Relaxed structures: R-3m CaCN2(01-12) on P63mc ZnO(11-20)

3 cells of CaCN2(01-12) on 2 of ZnO(11-20), with [01-1-1] along [0001]; the film is strained by +1.8% and −3.3% in the plane and +2.0% along its normal. The learned potential PET-MAD placed the film on the substrate, for up to three pairs of terminations. DFT then relaxed up to 6 Å on each side of the interface, with the rest of the substrate held and the rest of the film rigid, and the same atoms of each slab alone.

The interface (21 C, 21 Ca, 42 N, 56 O and 56 Zn atoms), relaxed in r2SCAN+rVV10:
196
Lattice="5.2019 0 0 0 11.1961 0 0 0 56" pbc="T T F"
O 3.242 0.98 7.206
O 0.642 4.628 7.208
O 3.242 6.578 7.206
O 0.642 10.227 7.208
Zn 5.065 0.711 7.451
Zn 2.465 4.895 7.454
Zn 5.065 6.309 7.451
Zn 2.465 10.493 7.454
O 0.631 1.843 8.827
Zn 2.601 1.911 8.776
Zn 0 3.692 8.775
O 3.232 3.761 8.826
O 0.631 7.442 8.827
Zn 2.601 7.509 8.776
Zn 0 9.29 8.775
O 3.232 9.359 8.826
O 3.218 0.95 10.424
O 0.618 4.651 10.425
O 3.218 6.548 10.424
O 0.618 10.249 10.425
Zn 5.193 0.916 10.457
Zn 2.592 4.683 10.459
Zn 5.193 6.514 10.457
Zn 2.592 10.281 10.459
O 0.627 1.866 12.046
Zn 2.603 1.866 12.046
Zn 0.002 3.732 12.046
O 3.228 3.732 12.046
O 0.627 7.464 12.046
Zn 2.603 7.464 12.046
Zn 0.002 9.33 12.046
O 3.228 9.33 12.046
Zn 0.002 0.933 13.662
O 3.228 0.933 13.662
O 0.627 4.665 13.662
Zn 2.603 4.665 13.662
Zn 0.002 6.531 13.662
O 3.228 6.531 13.662
O 0.627 10.263 13.662
Zn 2.603 10.263 13.662
O 0.627 1.866 15.278
Zn 2.603 1.866 15.278
Zn 0.002 3.732 15.278
O 3.228 3.732 15.278
O 0.627 7.464 15.278
Zn 2.603 7.464 15.278
Zn 0.002 9.33 15.278
O 3.228 9.33 15.278
Zn 0.002 0.933 16.895
O 3.228 0.933 16.895
O 0.627 4.665 16.895
Zn 2.603 4.665 16.895
Zn 0.002 6.531 16.895
O 3.228 6.531 16.895
O 0.627 10.263 16.895
Zn 2.603 10.263 16.895
O 0.627 1.866 18.511
Zn 2.603 1.866 18.511
Zn 0.002 3.732 18.511
O 3.228 3.732 18.511
O 0.627 7.464 18.511
Zn 2.603 7.464 18.511
Zn 0.002 9.33 18.511
O 3.228 9.33 18.511
Zn 0.002 0.933 20.127
O 3.228 0.933 20.127
O 0.627 4.665 20.127
Zn 2.603 4.665 20.127
Zn 0.002 6.531 20.127
O 3.228 6.531 20.127
O 0.627 10.263 20.127
Zn 2.603 10.263 20.127
O 0.627 1.866 21.743
Zn 2.603 1.866 21.743
Zn 0.002 3.732 21.743
O 3.228 3.732 21.743
O 0.627 7.464 21.743
Zn 2.603 7.464 21.743
Zn 0.002 9.33 21.743
O 3.228 9.33 21.743
O 0.633 10.284 23.328
Zn 2.601 10.284 23.329
Zn 5.195 0.943 23.362
O 3.222 0.951 23.369
O 0.626 4.671 23.358
Zn 2.604 4.674 23.353
Zn 0.006 6.544 23.378
O 3.234 6.531 23.351
Zn 5.17 3.727 24.93
Zn 0.011 9.296 24.894
O 3.252 9.337 24.892
Zn 2.577 1.844 24.994
O 0.601 1.862 24.995
O 3.201 3.704 24.957
O 0.644 7.435 25.019
Zn 2.632 7.478 24.987
O 3.266 6.437 26.513
O 0.687 10.288 26.485
Zn 5.189 0.893 26.608
O 0.561 4.582 26.632
Zn 2.538 4.642 26.565
Zn 2.649 10.251 26.566
O 3.206 0.958 26.654
Zn 0.028 6.482 26.677
Zn 5.192 9.092 27.794
Zn 4.896 3.408 27.897
O 3.351 9.085 27.862
Zn 2.524 1.919 28.215
O 3.085 3.805 28.213
Zn 2.708 7.318 28.177
O 0.571 1.759 28.272
O 0.731 7.428 28.259
N 2.876 6.383 29.96
N 2.803 1.941 30.236
Ca 1.655 4.23 30.446
N 2.369 9.907 30.369
Ca 0.936 0.51 30.502
C 3.975 6.14 30.469
Ca 1.076 7.97 30.563
C 3.902 2.289 30.664
C 3.535 9.852 30.68
N 5.046 5.881 30.993
N 4.736 9.793 30.989
N 4.996 2.644 31.075
N 1.716 4.257 32.846
N 1.517 0.517 32.93
N 1.553 7.95 32.948
C 2.628 0.536 33.448
Ca 0.134 6.078 33.448
Ca 0.04 9.843 33.425
Ca 0.141 2.406 33.468
C 2.782 4.253 33.452
C 2.663 7.944 33.471
N 3.743 0.558 33.972
N 3.852 4.25 34.048
N 3.775 7.936 33.995
N 0.547 2.331 35.833
N 0.547 6.063 35.833
N 0.547 9.795 35.833
Ca 4.226 0.55 36.407
C 1.626 2.419 36.407
Ca 4.226 4.282 36.407
C 1.626 6.151 36.407
Ca 4.226 8.014 36.407
C 1.626 9.883 36.407
N 2.703 2.504 36.983
N 2.703 6.236 36.983
N 2.703 9.968 36.983
N 4.54 0.465 38.811
N 4.54 4.197 38.811
N 4.54 7.929 38.811
C 0.417 0.553 39.385
Ca 3.018 2.416 39.386
C 0.417 4.285 39.385
Ca 3.018 6.148 39.386
C 0.417 8.017 39.385
Ca 3.018 9.88 39.386
N 1.495 0.638 39.962
N 1.495 4.37 39.962
N 1.495 8.102 39.962
N 3.332 2.331 41.789
N 3.332 6.063 41.789
N 3.332 9.795 41.789
Ca 1.809 0.55 42.364
C 4.41 2.419 42.364
Ca 1.809 4.282 42.364
C 4.41 6.151 42.364
Ca 1.809 8.014 42.364
C 4.41 9.883 42.364
N 0.286 2.504 42.94
N 0.286 6.236 42.94
N 0.286 9.968 42.94
N 2.26 0.589 44.766
N 2.26 4.321 44.766
N 2.26 8.053 44.766
C 3.355 0.593 45.316
C 3.355 4.325 45.316
C 3.355 8.057 45.316
Ca 0.757 2.457 45.356
Ca 0.757 6.189 45.356
Ca 0.757 9.921 45.356
N 4.448 0.591 45.867
N 4.448 4.323 45.867
N 4.448 8.055 45.867
N 1.111 2.456 47.819
N 1.111 6.188 47.819
N 1.111 9.92 47.819
Ca 4.779 0.588 48.238
Ca 4.779 4.32 48.238
Ca 4.779 8.052 48.238
C 2.252 2.455 48.301
C 2.252 6.187 48.301
C 2.252 9.919 48.301
N 3.375 2.453 48.767
N 3.375 6.185 48.767
N 3.375 9.917 48.767

The strained slab of R-3m CaCN2(01-12) alone (21 C, 21 Ca and 42 N atoms), relaxed in r2SCAN+rVV10:
84
Lattice="5.2019 0 0 0 11.1961 0 0 0 32" pbc="T T F"
N 2.666 2.386 6.662
N 2.666 6.118 6.662
N 2.666 9.85 6.662
C 3.793 2.385 7.126
C 3.793 6.117 7.126
C 3.793 9.849 7.126
Ca 1.267 0.519 7.165
Ca 1.267 4.251 7.165
Ca 1.267 7.983 7.165
N 4.94 2.385 7.595
N 4.94 6.117 7.595
N 4.94 9.849 7.595
N 1.582 0.519 9.531
N 1.582 4.251 9.531
N 1.582 7.983 9.531
Ca 0.073 2.388 10.04
Ca 0.073 6.12 10.04
Ca 0.073 9.852 10.04
C 2.68 0.522 10.08
C 2.68 4.254 10.08
C 2.68 7.986 10.08
N 3.778 0.526 10.625
N 3.778 4.258 10.625
N 3.778 7.99 10.625
N 0.543 2.345 12.445
N 0.543 6.077 12.445
N 0.543 9.809 12.445
Ca 4.222 0.564 13.02
C 1.622 2.433 13.02
Ca 4.222 4.296 13.02
C 1.622 6.165 13.02
Ca 4.222 8.028 13.02
C 1.622 9.898 13.02
N 2.699 2.518 13.596
N 2.699 6.25 13.596
N 2.699 9.982 13.596
N 4.536 0.479 15.424
N 4.536 4.211 15.424
N 4.536 7.943 15.424
C 0.413 0.568 15.998
Ca 3.014 2.43 15.998
C 0.413 4.3 15.998
Ca 3.014 6.162 15.998
C 0.413 8.031 15.998
Ca 3.014 9.894 15.998
N 1.49 0.652 16.574
N 1.49 4.384 16.574
N 1.49 8.116 16.574
N 3.328 2.345 18.402
N 3.328 6.077 18.402
N 3.328 9.809 18.402
Ca 1.805 0.564 18.976
C 4.406 2.433 18.976
Ca 1.805 4.296 18.976
C 4.406 6.165 18.976
Ca 1.805 8.028 18.976
C 4.406 9.898 18.976
N 0.282 2.518 19.552
N 0.282 6.25 19.552
N 0.282 9.982 19.552
N 2.256 0.604 21.378
N 2.256 4.335 21.378
N 2.256 8.068 21.378
C 3.351 0.607 21.928
C 3.351 4.339 21.928
C 3.351 8.071 21.928
Ca 0.753 2.471 21.968
Ca 0.753 6.203 21.968
Ca 0.753 9.935 21.968
N 4.444 0.605 22.48
N 4.444 4.337 22.48
N 4.444 8.069 22.48
N 1.107 2.47 24.431
N 1.107 6.202 24.431
N 1.107 9.934 24.431
Ca 4.774 0.602 24.85
Ca 4.774 4.334 24.85
Ca 4.774 8.066 24.85
C 2.248 2.469 24.913
C 2.248 6.201 24.913
C 2.248 9.934 24.913
N 3.371 2.467 25.379
N 3.371 6.199 25.379
N 3.371 9.931 25.379
